Relaxed structures from a DFT study of Fe on W's site at the 1/2⟨111⟩ screw dislocation in W (Im-3m)

They can include metastable forms and reference structures, such as a clean host or a free molecule. Learned potentials proposed many of the starting structures, and made any amorphous part.

The defect in the dipole's cell (FeW692, net moment 2.7 μB), relaxed in PBEsol with the first 510 atoms held:
693
Lattice="27.0911 -24.573 1.3645 27.0911 24.573 -1.3645 0 0 8.1959" pbc="T T T"
W 27.739 21.22 -1.048
W 14.846 12.286 -0.56
W 38.057 12.286 -0.622
W 18.725 10.058 -0.394
W 34.188 10.056 -0.444
W 18.725 14.513 -0.394
W 34.188 14.516 -0.444
W 18.73 5.598 -0.292
W 22.596 7.825 -0.271
W 30.321 7.82 -0.297
W 26.46 10.053 -0.285
W 22.595 12.285 -0.315
W 30.324 12.285 -0.341
W 26.46 14.517 -0.285
W 22.596 16.746 -0.27
W 30.321 16.75 -0.297
W 30.312 3.35 -0.165
W 26.457 5.587 -0.202
W 26.457 18.983 -0.201
W 30.312 21.222 -0.164
W 18.73 1.13 -0.056
W 9.648 3.382 -0.082
W 22.593 3.359 -0.137
W 44.512 5.593 -0.102
W 26.447 1.117 -0.048
W 26.448 23.455 -0.047
W 40.648 3.377 0.072
W 9.663 7.834 0.073
W 18.719 -3.354 0.215
W 34.16 -3.37 0.227
W 14.889 -1.138 0.218
W 38.027 -1.144 0.23
W 40.638 7.83 0.151
W 47.11 -3.366 0.29
W 13.558 5.616 0.33
W 13.552 10.061 0.293
W 4.501 -1.111 0.377
W 43.255 -1.134 0.372
W 50.966 -1.122 0.412
W 36.764 5.599 0.416
W 36.767 10.057 0.356
W 36.767 14.515 0.355
W 14.84 -5.6 0.491
W 8.349 1.134 0.536
W 47.103 1.11 0.531
W 17.436 7.83 0.506
W 32.897 7.823 0.546
W 17.432 12.285 0.46
W 32.9 12.285 0.502
W 32.897 16.749 0.546
W 38.052 -10.062 0.614
W 38.046 -5.617 0.577
W 21.306 10.056 0.584
W 29.036 10.053 0.603
W 25.172 12.285 0.616
W 21.306 14.514 0.584
W 29.035 14.518 0.603
W 13.577 1.143 0.677
W 36.715 1.137 0.689
W 17.444 3.369 0.681
W 32.885 3.353 0.693
W 21.307 5.595 0.679
W 29.031 5.586 0.688
W 25.172 7.822 0.658
W 25.172 16.748 0.659
W 21.307 18.976 0.68
W 29.031 18.985 0.689
W 10.966 -7.831 0.756
W 41.941 -7.835 0.835
W 10.956 -3.378 0.835
W 25.167 3.355 0.781
W 43.236 3.365 0.773
W 25.166 21.217 0.783
W 21.302 1.125 0.865
W 29.02 1.113 0.852
W 8.365 5.604 0.854
W 43.219 7.826 0.924
W 7.092 -5.594 1.009
W 41.956 -3.383 0.989
W 17.446 -1.116 1.026
W 25.157 -1.118 0.955
W 32.874 -1.131 0.963
W 45.821 -5.601 1.074
W 39.346 1.143 1.141
W 12.257 3.415 1.137
W 39.347 5.603 1.138
W 12.257 7.837 1.137
W 39.348 10.059 1.138
W 49.684 -3.36 1.23
W 7.067 -1.116 1.246
W 17.422 -5.593 1.263
W 36.739 -3.383 1.285
W 45.821 -1.131 1.311
W 16.141 10.059 1.327
W 35.477 12.286 1.317
W 16.141 14.512 1.328
W 36.754 -7.834 1.438
W 13.556 -3.378 1.437
W 3.211 1.126 1.408
W 49.675 1.114 1.422
W 16.149 5.603 1.419
W 35.477 7.826 1.351
W 35.476 16.746 1.351
W 13.547 -12.287 1.528
W 13.547 -7.831 1.515
W 35.459 3.365 1.501
W 20.017 7.828 1.501
W 23.884 10.054 1.53
W 31.611 10.053 1.461
W 20.015 12.285 1.454
W 27.748 12.285 1.518
W 23.884 14.516 1.531
W 31.611 14.518 1.461
W 20.017 16.743 1.502
W 10.935 1.141 1.594
W 41.98 1.137 1.584
W 7.069 3.37 1.591
W 45.81 3.354 1.582
W 23.882 5.591 1.617
W 31.605 5.588 1.551
W 27.747 7.82 1.56
W 27.747 16.75 1.561
W 23.882 18.98 1.618
W 31.605 18.983 1.552
W 40.643 -10.062 1.658
W 40.648 -5.617 1.696
W 16.163 1.133 1.737
W 31.592 1.111 1.744
W 20.019 3.365 1.655
W 27.739 3.351 1.683
W 27.739 21.22 1.684
W 9.673 -5.6 1.781
W 23.876 1.121 1.778
W 27.728 -23.452 1.859
W 44.527 -7.831 1.871
W 20.012 -1.111 1.896
W 27.729 -1.121 1.861
W 35.441 -1.134 1.903
W 10.956 5.617 1.943
W 41.931 5.599 1.859
W 41.928 10.058 1.919
W 44.535 -3.37 2.048
W 40.669 -1.142 2.046
W 5.793 -3.355 2.058
W 16.145 -3.365 2.138
W 9.624 -1.138 2.056
W 38.057 7.83 2.124
W 38.057 12.286 2.11
W 35.455 -5.603 2.22
W 1.929 -1.114 2.218
W 48.393 -1.127 2.232
W 38.048 3.378 2.202
W 14.85 7.834 2.201
W 14.846 12.286 2.172
W 16.128 -7.826 2.288
W 5.783 1.13 2.329
W 52.247 1.117 2.321
W 18.725 10.058 2.338
W 34.188 10.056 2.288
W 18.725 14.513 2.338
W 34.188 14.516 2.288
W 44.537 1.116 2.394
W 14.865 3.382 2.354
W 18.73 5.598 2.44
W 34.182 5.592 2.377
W 30.321 7.82 2.435
W 26.46 10.053 2.447
W 22.595 12.285 2.417
W 30.324 12.285 2.391
W 26.46 14.517 2.447
W 30.321 16.75 2.435
W 39.348 -12.287 2.501
W 12.256 -10.059 2.502
W 39.347 -7.838 2.502
W 12.257 -5.603 2.502
W 39.347 -3.416 2.502
W 12.258 -1.144 2.499
W 26.457 5.587 2.53
W 22.596 7.825 2.461
W 22.596 16.746 2.462
W 26.457 18.983 2.531
W 34.158 1.115 2.613
W 9.648 3.382 2.65
W 22.593 3.359 2.595
W 30.312 3.35 2.567
W 44.512 5.593 2.63
W 30.312 21.222 2.568
W 18.73 1.13 2.676
W 26.447 1.117 2.684
W 26.448 23.455 2.685
W 43.239 -5.604 2.786
W 22.584 -1.114 2.787
W 30.302 -1.126 2.774
W 40.648 3.377 2.804
W 9.663 7.834 2.805
W 8.368 -3.366 2.867
W 18.719 -3.354 2.947
W 40.638 7.83 2.883
W 34.16 -3.37 2.959
W 47.11 -3.366 3.022
W 14.889 -1.138 2.95
W 38.027 -1.144 2.962
W 13.552 10.061 3.025
W 4.501 -1.111 3.109
W 43.255 -1.134 3.104
W 50.966 -1.122 3.144
W 13.558 5.616 3.062
W 36.764 5.599 3.148
W 36.767 10.057 3.088
W 36.767 14.515 3.087
W 14.84 -5.6 3.223
W 17.436 7.83 3.238
W 17.432 12.285 3.192
W 32.9 12.285 3.234
W 38.052 -14.512 3.345
W 14.837 -10.058 3.283
W 38.052 -10.062 3.346
W 38.046 -5.617 3.309
W 8.349 1.134 3.268
W 47.103 1.11 3.263
W 32.897 7.823 3.278
W 21.306 10.056 3.316
W 29.036 10.053 3.335
W 25.172 12.285 3.348
W 21.306 14.514 3.316
W 29.035 14.518 3.335
W 32.897 16.749 3.278
W 13.577 1.143 3.409
W 36.715 1.138 3.421
W 17.444 3.369 3.413
W 32.885 3.353 3.425
W 21.307 5.595 3.411
W 29.031 5.586 3.42
W 25.172 7.822 3.39
W 25.172 16.748 3.391
W 21.307 18.976 3.412
W 29.031 18.985 3.421
W 10.966 -7.831 3.488
W 25.167 3.355 3.513
W 43.236 3.365 3.505
W 25.166 21.217 3.515
W 41.941 -7.835 3.567
W 10.956 -3.378 3.567
W 21.302 1.125 3.597
W 29.02 1.113 3.584
W 8.365 5.604 3.586
W 7.092 -5.594 3.741
W 41.956 -3.383 3.721
W 25.157 -1.118 3.687
W 32.874 -1.131 3.695
W 43.219 7.826 3.656
W 45.821 -5.601 3.806
W 17.446 -1.116 3.758
W 39.346 1.143 3.873
W 12.257 3.415 3.869
W 39.347 5.603 3.87
W 12.257 7.837 3.869
W 39.348 10.059 3.87
W 17.422 -5.593 3.995
W 36.739 -3.383 4.017
W 49.684 -3.36 3.962
W 7.067 -1.116 3.978
W 45.821 -1.131 4.042
W 35.477 12.286 4.049
W 3.211 1.126 4.14
W 35.477 7.826 4.083
W 16.141 10.059 4.059
W 16.141 14.512 4.06
W 35.476 16.746 4.083
W 13.547 -7.831 4.247
W 36.754 -7.834 4.17
W 13.556 -3.378 4.169
W 49.675 1.114 4.154
W 35.459 3.365 4.233
W 16.149 5.603 4.151
W 20.017 7.828 4.233
W 31.611 10.053 4.193
W 20.015 12.285 4.186
W 31.611 14.518 4.193
W 20.017 16.743 4.234
W 13.547 -12.287 4.26
W 10.935 1.141 4.326
W 41.98 1.137 4.316
W 7.069 3.37 4.323
W 45.811 3.354 4.314
W 23.882 5.591 4.349
W 31.605 5.588 4.283
W 27.747 7.82 4.292
W 23.884 10.054 4.262
W 27.748 12.285 4.25
W 23.884 14.516 4.263
W 27.747 16.75 4.293
W 31.605 18.983 4.283
W 40.643 -10.062 4.39
W 40.648 -5.617 4.428
W 20.019 3.365 4.387
W 27.739 3.351 4.415
W 23.882 18.98 4.35
W 27.739 21.22 4.416
W 9.673 -5.6 4.513
W 16.163 1.133 4.469
W 23.876 1.121 4.51
W 31.592 1.111 4.475
W 27.728 -23.452 4.591
W 44.527 -7.831 4.603
W 20.012 -1.111 4.628
W 27.729 -1.121 4.593
W 35.441 -1.134 4.635
W 41.931 5.599 4.591
W 10.956 5.617 4.675
W 41.928 10.058 4.651
W 5.793 -3.355 4.79
W 44.535 -3.37 4.78
W 9.624 -1.138 4.788
W 40.669 -1.142 4.778
W 38.057 12.286 4.842
W 16.145 -3.365 4.87
W 38.048 3.378 4.934
W 14.85 7.834 4.933
W 38.057 7.83 4.856
W 14.846 12.286 4.904
W 16.128 -7.827 5.02
W 35.455 -5.603 4.952
W 1.929 -1.114 4.95
W 48.393 -1.127 4.964
W 34.188 10.056 5.02
W 34.188 14.516 5.02
W 5.783 1.13 5.061
W 44.537 1.116 5.126
W 52.247 1.117 5.053
W 14.865 3.382 5.086
W 34.182 5.592 5.109
W 18.725 10.058 5.07
W 22.595 12.285 5.149
W 30.324 12.285 5.123
W 18.725 14.513 5.07
W 39.348 -12.287 5.233
W 12.256 -10.059 5.234
W 39.347 -7.838 5.234
W 12.257 -5.603 5.234
W 39.347 -3.416 5.234
W 12.258 -1.144 5.231
W 18.73 5.598 5.172
W 22.596 7.825 5.193
W 30.321 7.82 5.167
W 26.46 10.053 5.179
W 26.46 14.517 5.179
W 22.596 16.746 5.194
W 30.321 16.75 5.167
W 34.158 1.115 5.345
W 22.593 3.359 5.327
W 30.312 3.35 5.299
W 26.457 5.587 5.262
W 26.457 18.983 5.263
W 30.312 21.222 5.3
W 18.73 1.13 5.408
W 26.447 1.117 5.416
W 9.648 3.382 5.382
W 44.512 5.593 5.362
W 26.448 23.455 5.417
W 43.239 -5.604 5.518
W 22.584 -1.114 5.519
W 30.302 -1.126 5.506
W 40.648 3.377 5.536
W 9.663 7.834 5.537
W 8.368 -3.366 5.599
W 40.638 7.83 5.615
W 18.719 -3.354 5.679
W 34.16 -3.37 5.691
W 14.889 -1.138 5.682
W 38.027 -1.144 5.694
W 47.11 -3.366 5.754
W 4.501 -1.111 5.841
W 43.255 -1.134 5.836
W 13.558 5.616 5.794
W 13.552 10.061 5.757
W 36.767 10.057 5.819
W 36.767 14.515 5.819
W 50.966 -1.122 5.876
W 36.764 5.599 5.88
W 17.432 12.285 5.924
W 14.837 -10.058 6.015
W 14.84 -5.6 5.955
W 38.046 -5.617 6.041
W 8.349 1.134 6
W 47.103 1.11 5.995
W 17.436 7.83 5.97
W 32.897 7.823 6.01
W 21.306 10.056 6.048
W 32.9 12.285 5.966
W 21.306 14.514 6.048
W 32.897 16.749 6.01
W 38.052 -14.512 6.077
W 38.052 -10.062 6.078
W 13.577 1.143 6.141
W 17.444 3.369 6.145
W 21.307 5.595 6.143
W 25.172 7.822 6.122
W 29.036 10.053 6.067
W 25.172 12.285 6.08
W 29.035 14.518 6.067
W 25.172 16.748 6.123
W 21.307 18.976 6.144
W 10.966 -7.831 6.22
W 36.715 1.138 6.153
W 25.167 3.355 6.245
W 32.885 3.353 6.157
W 43.236 3.365 6.237
W 29.031 5.586 6.152
W 29.031 18.985 6.153
W 25.166 21.217 6.247
W 41.941 -7.835 6.299
W 10.956 -3.378 6.299
W 21.302 1.125 6.329
W 29.02 1.113 6.316
W 8.365 5.604 6.318
W 25.157 -1.118 6.419
W 32.874 -1.131 6.427
W 43.219 7.826 6.388
W 7.092 -5.594 6.473
W 45.821 -5.601 6.538
W 41.956 -3.383 6.453
W 17.446 -1.116 6.49
W 39.346 1.143 6.604
W 12.257 3.415 6.601
W 39.347 5.603 6.602
W 12.257 7.837 6.601
W 39.348 10.059 6.602
W 17.422 -5.593 6.727
W 36.739 -3.383 6.749
W 49.684 -3.36 6.693
W 7.067 -1.116 6.71
W 45.821 -1.131 6.774
W 35.477 7.826 6.815
W 16.141 10.059 6.791
W 35.477 12.286 6.781
W 16.141 14.512 6.792
W 35.476 16.746 6.815
W 36.754 -7.834 6.902
W 13.556 -3.378 6.901
W 3.211 1.126 6.872
W 49.675 1.114 6.886
W 16.149 5.603 6.883
W 31.611 10.053 6.925
W 20.015 12.285 6.918
W 31.611 14.518 6.926
W 13.547 -12.287 6.992
W 13.547 -7.831 6.979
W 41.98 1.137 7.048
W 35.459 3.365 6.965
W 45.81 3.354 7.046
W 31.605 5.588 7.015
W 20.017 7.828 6.965
W 27.747 7.82 7.024
W 23.884 10.054 6.994
W 27.748 12.285 6.982
W 23.884 14.516 6.995
W 20.017 16.743 6.966
W 27.747 16.75 7.025
W 31.605 18.983 7.016
W 40.643 -10.062 7.122
W 10.935 1.141 7.058
W 7.069 3.37 7.055
W 20.019 3.365 7.119
W 27.739 3.351 7.147
W 23.882 5.591 7.081
W 23.882 18.98 7.082
W 9.673 -5.6 7.245
W 40.648 -5.617 7.16
W 16.163 1.133 7.201
W 23.876 1.121 7.242
W 31.592 1.111 7.208
W 27.728 -23.452 7.323
W 44.527 -7.831 7.335
W 27.729 -1.121 7.325
W 41.931 5.599 7.323
W 20.012 -1.111 7.36
W 35.441 -1.134 7.367
W 10.956 5.617 7.407
W 41.928 10.058 7.383
W 5.793 -3.355 7.522
W 44.535 -3.37 7.512
W 9.624 -1.138 7.52
W 40.669 -1.142 7.51
W 16.145 -3.365 7.602
W 38.057 7.83 7.588
W 35.455 -5.603 7.684
W 1.929 -1.114 7.682
W 48.393 -1.127 7.696
W 38.048 3.378 7.666
W 14.85 7.834 7.665
W 16.128 -7.827 7.752
W 5.783 1.13 7.793
W 52.247 1.117 7.785
W 14.865 3.382 7.819
W 34.182 5.592 7.841
W 44.537 1.116 7.858
W 39.348 -12.287 7.966
W 12.256 -10.059 7.966
W 39.347 -7.838 7.966
W 12.257 -5.603 7.966
W 39.347 -3.416 7.966
W 12.258 -1.144 7.963
W 34.158 1.115 8.077
W 43.239 -5.604 8.25
W 30.302 -1.126 8.238
W 8.368 -3.366 8.331
W 22.584 -1.114 8.251
W 14.837 -10.058 8.748
W 38.052 -14.512 8.809
W 4.493 3.367 0.618
W 47.091 5.59 0.723
W 29.011 -3.361 1.044
W 25.148 -18.98 1.108
W 25.148 -5.592 1.109
W 21.293 -3.353 1.072
W 32.873 -18.972 1.198
W 21.286 -16.749 1.204
W 29.006 -16.742 1.178
W 25.154 -14.499 1.203
W 21.285 -12.286 1.248
W 28.985 -12.286 1.234
W 25.154 -10.073 1.203
W 21.286 -7.824 1.204
W 29.006 -7.83 1.178
W 32.873 -5.6 1.199
W 32.875 -14.512 1.301
W 32.875 -10.06 1.301
W 17.417 -14.516 1.35
W 17.418 -10.057 1.35
W 36.757 -12.287 1.467
W 23.866 -21.219 1.955
W 27.721 -18.976 2.022
W 27.721 -5.596 2.022
W 23.866 -3.354 1.956
W 31.584 -3.367 1.984
W 23.86 -16.746 2.077
W 31.583 -16.741 2.138
W 27.71 -14.501 2.115
W 23.875 -12.286 2.126
W 27.709 -10.071 2.115
W 23.861 -7.826 2.078
W 31.583 -7.832 2.139
W 20 -5.59 2.088
W 19.998 -14.517 2.178
W 31.584 -12.286 2.185
W 19.998 -10.055 2.178
W 35.462 -14.513 2.311
W 16.129 -12.286 2.322
W 35.462 -10.06 2.312
W 48.384 3.352 2.438
W 26.438 -21.215 2.856
W 26.438 -3.358 2.858
W 22.575 -18.983 2.951
W 30.295 -18.974 2.959
W 26.433 -16.74 2.98
W 22.577 -14.514 3.036
Fe 26.435 -12.287 3.023
W 22.577 -10.059 3.035
W 26.433 -7.832 2.98
W 22.575 -5.589 2.951
W 30.295 -5.598 2.96
W 18.709 -16.749 3.093
W 34.167 -16.741 3.133
W 30.29 -14.51 3.055
W 18.707 -12.286 3.136
W 30.29 -10.062 3.055
W 18.709 -7.825 3.093
W 34.166 -7.832 3.133
W 34.169 -12.286 3.179
W 4.493 3.367 3.35
W 47.091 5.59 3.455
W 29.01 -21.212 3.775
W 25.148 -18.979 3.839
W 25.148 -5.593 3.84
W 21.293 -3.353 3.804
W 29.01 -3.361 3.776
W 32.873 -18.971 3.93
W 21.287 -16.748 3.935
W 29.006 -16.742 3.91
W 25.153 -14.501 3.917
W 28.991 -12.286 3.947
W 25.153 -10.071 3.917
W 21.287 -7.825 3.936
W 29.006 -7.831 3.911
W 32.873 -5.601 3.931
W 32.874 -14.512 4.032
W 21.286 -12.286 3.98
W 32.875 -10.06 4.033
W 17.418 -14.516 4.082
W 17.418 -10.057 4.082
W 36.757 -12.287 4.199
W 23.866 -21.219 4.687
W 23.866 -3.353 4.688
W 31.584 -3.367 4.716
W 27.721 -18.976 4.753
W 23.86 -16.747 4.81
W 27.708 -14.497 4.829
W 23.878 -12.286 4.84
W 27.708 -10.074 4.829
W 23.86 -7.826 4.81
W 20 -5.59 4.82
W 27.721 -5.596 4.754
W 31.584 -16.741 4.869
W 19.997 -14.517 4.909
W 31.585 -12.286 4.917
W 19.997 -10.055 4.909
W 31.584 -7.831 4.87
W 35.462 -14.513 5.043
W 35.463 -10.061 5.044
W 16.129 -12.286 5.053
W 48.384 3.352 5.17
W 26.438 -21.215 5.588
W 26.438 -3.358 5.59
W 22.575 -18.982 5.682
W 30.295 -18.974 5.691
W 26.433 -16.744 5.711
W 26.433 -12.286 5.739
W 26.433 -7.828 5.712
W 22.575 -5.591 5.683
W 30.295 -5.599 5.692
W 18.709 -16.749 5.825
W 22.573 -14.516 5.767
W 30.293 -14.512 5.786
W 22.573 -10.057 5.767
W 30.293 -10.059 5.786
W 18.709 -7.825 5.825
W 34.167 -16.741 5.865
W 18.707 -12.286 5.869
W 34.168 -12.286 5.911
W 34.167 -7.832 5.865
W 4.493 3.367 6.082
W 47.092 5.591 6.187
W 29.01 -21.211 6.507
W 21.293 -3.353 6.536
W 29.01 -3.362 6.509
W 25.148 -18.981 6.572
W 29.003 -16.738 6.639
W 29.003 -7.834 6.64
W 25.148 -5.592 6.572
W 32.873 -18.971 6.662
W 21.286 -16.749 6.668
W 25.147 -14.511 6.652
W 21.29 -12.286 6.71
W 29.002 -12.286 6.682
W 25.147 -10.061 6.652
W 21.286 -7.823 6.668
W 32.872 -5.601 6.664
W 17.418 -14.516 6.815
W 32.876 -14.512 6.765
W 17.419 -10.057 6.814
W 32.876 -10.06 6.765
W 36.757 -12.287 6.931
W 23.866 -21.219 7.419
W 23.866 -3.354 7.42
W 31.584 -3.367 7.448
W 27.722 -18.977 7.485
W 23.862 -16.743 7.544
W 23.862 -7.83 7.544
W 27.722 -5.595 7.486
W 31.584 -16.742 7.601
W 19.996 -14.517 7.641
W 27.716 -14.51 7.576
W 23.863 -12.286 7.587
W 19.996 -10.055 7.642
W 27.716 -10.061 7.576
W 31.584 -7.83 7.602
W 20 -5.59 7.552
W 31.579 -12.286 7.651
W 35.461 -14.513 7.775
W 16.129 -12.286 7.786
W 35.462 -10.061 7.775
W 48.384 3.352 7.903
W 26.438 -21.215 8.321
W 26.438 -3.358 8.322
W 22.575 -18.983 8.414
W 30.295 -18.973 8.423
W 26.432 -16.743 8.444
W 26.432 -7.829 8.445
W 22.575 -5.589 8.415
W 30.295 -5.6 8.424
W 22.574 -14.516 8.5
W 30.293 -14.512 8.519
W 26.432 -12.286 8.502
W 22.573 -10.056 8.5
W 30.293 -10.06 8.52
W 18.709 -16.749 8.557
W 34.167 -16.741 8.597
W 18.709 -12.286 8.601
W 34.169 -12.286 8.643
W 18.709 -7.824 8.557
W 34.166 -7.832 8.598
W 29.011 -21.212 9.239

The defect in the perfect supercell (FeW215, net moment 2.7 μB), relaxed in PBEsol with the first 36 atoms held:
216
Lattice="20.6059 0 -0.9107 11.5908 20.0759 0 0 0 8.1959" pbc="T T T"
W 7.727 8.923 0
W 11.591 11.153 0
W 23.182 13.384 0
W 19.318 15.615 0
W 10.303 8.923 0.911
W 6.439 11.153 0.911
W 18.03 13.384 0.911
W 21.894 15.615 0.911
W 9.015 6.692 1.821
W 9.015 11.153 1.821
W 20.606 13.384 1.821
W 20.606 17.845 1.821
W 7.727 8.923 2.732
W 11.591 11.153 2.732
W 23.182 13.384 2.732
W 19.318 15.615 2.732
W 10.303 8.923 3.643
W 6.439 11.153 3.643
W 18.03 13.384 3.643
W 21.894 15.615 3.643
W 9.015 6.692 4.553
W 9.015 11.153 4.553
W 20.606 13.384 4.553
W 20.606 17.845 4.553
W 7.727 8.923 5.464
W 11.591 11.153 5.464
W 23.182 13.384 5.464
W 19.318 15.615 5.464
W 10.303 8.923 6.375
W 6.439 11.153 6.375
W 18.03 13.384 6.375
W 21.894 15.615 6.375
W 9.015 6.692 7.285
W 9.015 11.153 7.285
W 20.606 13.384 7.285
W 20.606 17.845 7.285
W 20.596 0.016 -0.904
W 7.726 0 0
W 15.462 0.005 0
W 3.859 2.23 0
W 11.594 2.231 0
Fe 19.318 2.23 0
W 7.726 4.461 0
W 15.463 4.457 0
W 23.174 4.456 0
W 3.86 6.688 0
W 11.592 6.691 0
W 19.318 6.682 0
W 15.456 8.92 0
W 23.18 8.92 0
W 19.318 11.151 0
W 7.728 13.385 0
W 15.454 13.385 0
W 11.59 15.619 0
W 27.047 15.617 0
W 15.451 17.849 0
W 23.183 17.847 0
W 30.909 17.855 0
W 2.568 0.004 0.911
W 10.304 0.001 0.91
W 18.04 0.018 0.904
W 6.437 2.231 0.911
W 14.171 2.231 0.911
W 21.874 2.231 0.905
W 18.04 4.445 0.904
W 10.304 4.461 0.91
W 6.438 6.691 0.911
W 14.17 6.689 0.91
W 21.891 6.686 0.911
W 18.031 8.918 0.91
W 14.168 11.152 0.911
W 21.893 11.152 0.911
W 10.303 13.386 0.911
W 25.758 13.386 0.91
W 14.165 15.617 0.91
W 18.028 17.846 0.91
W 25.761 17.849 0.91
W 5.148 0.002 1.821
W 12.882 0.002 1.821
W 20.595 0.019 1.809
W 9.015 2.231 1.821
W 16.763 2.231 1.81
W 20.595 4.443 1.81
W 5.148 4.46 1.821
W 12.882 4.46 1.821
W 16.745 6.687 1.821
W 5.15 8.921 1.821
W 12.88 8.922 1.821
W 20.605 8.918 1.821
W 16.742 11.152 1.821
W 24.469 11.152 1.822
W 12.878 13.385 1.821
W 9.016 15.619 1.821
W 16.741 15.616 1.821
W 24.47 15.616 1.822
W 12.876 17.85 1.822
W 28.335 17.85 1.821
W 7.726 0 2.732
W 15.459 0.003 2.731
W 3.858 2.23 2.731
W 11.593 2.231 2.732
W 19.317 2.23 2.715
W 7.726 4.461 2.732
W 15.459 4.458 2.732
W 23.178 4.458 2.731
W 3.861 6.689 2.732
W 11.592 6.691 2.732
W 19.318 6.686 2.732
W 15.456 8.919 2.732
W 23.18 8.92 2.732
W 19.318 11.151 2.732
W 7.727 13.385 2.732
W 15.454 13.384 2.732
W 11.59 15.619 2.732
W 27.047 15.618 2.732
W 15.452 17.848 2.732
W 23.183 17.847 2.732
W 30.909 17.851 2.732
W 2.571 0.002 3.642
W 10.304 0.001 3.643
W 18.034 0.007 3.64
W 6.437 2.231 3.642
W 14.175 2.231 3.641
W 21.887 2.23 3.639
W 10.304 4.461 3.642
W 18.034 4.455 3.639
W 6.438 6.691 3.643
W 14.169 6.691 3.643
W 21.889 6.683 3.641
W 18.031 8.919 3.643
W 14.167 11.152 3.643
W 21.893 11.151 3.643
W 10.303 13.386 3.642
W 25.758 13.385 3.642
W 14.165 15.617 3.642
W 18.029 17.846 3.642
W 25.76 17.847 3.643
W 5.149 0.002 4.553
W 12.882 0.002 4.553
W 20.602 0.006 4.557
W 9.015 2.231 4.553
W 16.75 2.231 4.557
W 5.149 4.46 4.553
W 12.882 4.46 4.553
W 20.602 4.455 4.556
W 16.747 6.684 4.556
W 5.15 8.92 4.554
W 12.88 8.921 4.553
W 20.605 8.919 4.553
W 16.743 11.152 4.553
W 24.469 11.152 4.554
W 12.878 13.385 4.553
W 9.015 15.618 4.553
W 16.741 15.616 4.554
W 24.471 15.617 4.553
W 12.874 17.854 4.551
W 28.337 17.854 4.555
W 7.726 0.001 5.464
W 15.459 0.003 5.465
W 3.856 2.23 5.465
W 11.594 2.231 5.464
W 19.319 2.231 5.481
W 7.726 4.461 5.464
W 15.459 4.459 5.465
W 23.177 4.458 5.465
W 3.861 6.69 5.464
W 11.592 6.691 5.464
W 19.318 6.686 5.465
W 15.456 8.92 5.464
W 23.18 8.919 5.464
W 19.318 11.151 5.464
W 7.728 13.386 5.464
W 15.454 13.385 5.464
W 11.59 15.618 5.464
W 27.047 15.617 5.464
W 15.452 17.846 5.464
W 23.183 17.847 5.464
W 30.909 17.851 5.464
W 2.571 0.003 6.375
W 10.304 0 6.374
W 18.041 0.018 6.386
W 6.437 2.23 6.374
W 14.172 2.231 6.375
W 21.873 2.23 6.386
W 18.041 4.442 6.387
W 10.304 4.461 6.374
W 6.438 6.691 6.375
W 14.169 6.689 6.375
W 21.891 6.687 6.375
W 18.031 8.918 6.375
W 14.167 11.153 6.375
W 21.894 11.152 6.374
W 10.303 13.386 6.375
W 25.758 13.385 6.375
W 14.165 15.618 6.375
W 18.028 17.847 6.375
W 25.76 17.848 6.375
W 5.148 0.001 7.285
W 12.883 0.002 7.286
W 9.015 2.231 7.285
W 16.762 2.231 7.292
W 20.596 4.443 7.293
W 5.148 4.46 7.285
W 12.883 4.46 7.285
W 16.745 6.687 7.285
W 5.151 8.921 7.285
W 12.88 8.921 7.285
W 20.605 8.918 7.286
W 16.743 11.152 7.285
W 24.469 11.152 7.286
W 12.878 13.385 7.285
W 9.016 15.619 7.286
W 16.741 15.615 7.285
W 24.471 15.616 7.285
W 12.876 17.85 7.286
W 28.336 17.851 7.285
